Relaxed surfaces of SbOYNa2 (P4/mmm)

Miller indices refer to the conventional cell with roughly a = 4.6 Å, c = 4.4 Å. A slab's termination, or an adsorbate's site, needn't be the most stable one. Unless it was free, the lattice is the bulk crystal's, which may come from another functional.

A (001) slab (6 Na, 3 O, 3 Sb and 3 Y atoms), relaxed in r2SCAN with the first 5 atoms held:
15
Lattice="4.6225 0 0 0 4.6225 0 0 0 26.8601" pbc="T T F"
Y 0 0 12.274
Sb 2.311 2.311 12.274
O 0 0 14.586
Na 2.311 0 14.586
Na 0 2.311 14.586
Sb 2.311 2.311 7.545
Y 0 0 7.753
O 0 0 9.927
Na 2.311 0 9.937
Na 0 2.311 9.937
Y 0 0 16.933
Sb 2.311 2.311 17.006
O 0 0 19.059
Na 2.311 0 19.266
Na 0 2.311 19.266

A (001) slab (12 Na, 6 O, 6 Sb and 6 Y atoms), relaxed in r2SCAN:
30
Lattice="4.6225 0 0 0 9.245 0 0 0 29.1721" pbc="T T F"
Na 2.311 0.465 7.323
Na 0 7.019 7.461
O 0 9.193 7.67
Sb 2.311 6.758 9.643
Y 0 0.129 9.668
Sb 2.311 2.347 9.844
Y 0 4.505 10.097
Na 2.311 9.185 12.125
O 0 4.579 12.183
Na 0 6.927 12.156
Na 0 2.234 12.269
Na 2.311 4.583 12.306
O 0 9.197 12.35
Y 0 9.195 14.482
Sb 2.311 2.265 14.616
Sb 2.311 6.888 14.557
Y 0 4.572 14.69
O 0 4.575 16.822
Na 0 6.857 16.903
Na 2.311 9.205 16.866
Na 0 2.304 17.016
Na 2.311 4.562 17.047
O 0 9.202 16.989
Y 0 9.128 19.075
Sb 2.311 6.97 19.328
Sb 2.311 2.136 19.53
Y 0 4.751 19.504
O 0 4.57 21.502
Na 0 2.396 21.711
Na 2.311 5.088 21.849

A (112) slab (12 Na, 6 O, 6 Sb and 6 Y atoms), relaxed in r2SCAN:
30
Lattice="6.5372 0 0 0 8.0073 0 0 0 26.6253" pbc="T T F"
Na 3.38 6.321 6.977
Sb 3.379 1.024 8.256
Y 0.109 0.831 8.674
O 3.381 5.194 8.787
Na 1.822 3.726 9.261
Na 4.935 3.725 9.262
O 0.11 2.312 10.048
Y 3.381 6.469 10.308
Sb 0.112 6.419 10.407
Na 1.77 1.266 11.343
Na 4.986 1.267 11.344
Sb 3.378 3.935 12.374
O 3.378 0.071 12.486
Y 0.109 4.043 12.468
Na 1.744 6.674 13.311
Na 5.012 6.675 13.314
O 0.109 5.271 14.14
Y 3.377 1.299 14.157
Sb 0.109 1.407 14.251
Na 1.717 4.075 15.281
Na 5.039 4.076 15.282
Sb 3.38 6.931 16.218
Y 0.112 6.881 16.318
O 3.379 3.031 16.578
Na 1.666 1.618 17.363
Na 5.09 1.616 17.364
O 0.112 0.148 17.838
Y 3.378 4.512 17.952
Sb 0.111 4.319 18.37
Na 0.111 7.029 19.648

A (101) slab (20 Na, 10 O, 10 Sb and 10 Y atoms), relaxed in r2SCAN:
50
Lattice="6.5383 0 0 0 9.245 0 0 0 31.6457" pbc="T T F"
Na 1.827 0 7.73
Y 4.616 4.622 8.085
Na 6.397 2.194 9.237
Sb 3.106 2.377 9.169
Sb 3.106 6.868 9.169
Na 6.397 7.051 9.237
O 6.252 4.622 9.273
O 0.301 0 9.398
Na 4.855 0 10.61
Y 1.588 4.622 10.89
Y 1.603 0 10.974
Na 4.862 4.622 11.077
Na 3.253 2.318 12.533
Sb 6.505 2.323 12.542
O 3.147 4.622 12.497
Na 3.253 6.927 12.533
Sb 6.505 6.922 12.542
O 3.357 0 12.573
Y 4.923 0 14.101
Na 1.665 0 14.179
Na 1.602 4.622 14.193
Y 4.886 4.622 14.265
O 0.071 0 15.841
Na 0.002 2.311 15.823
Sb 3.271 2.311 15.823
O 6.471 4.622 15.804
Na 0.002 6.934 15.823
Sb 3.271 6.934 15.823
Y 1.657 0 17.381
Na 4.941 0 17.452
Y 1.619 4.622 17.545
Na 4.878 4.622 17.467
O 3.395 0 19.148
Sb 0.037 2.299 19.104
Na 3.29 2.304 19.113
O 3.185 4.622 19.073
Sb 0.037 6.946 19.104
Na 3.29 6.941 19.113
Na 1.68 0 20.569
Y 4.939 4.622 20.672
Y 4.955 0 20.756
Na 1.688 4.622 21.036
O 6.241 4.622 22.248
O 0.291 0 22.372
Na 0.146 2.429 22.409
Na 0.146 6.816 22.409
Sb 3.436 2.246 22.477
Sb 3.436 6.999 22.477
Y 1.927 0 23.56
Na 4.716 4.622 23.916
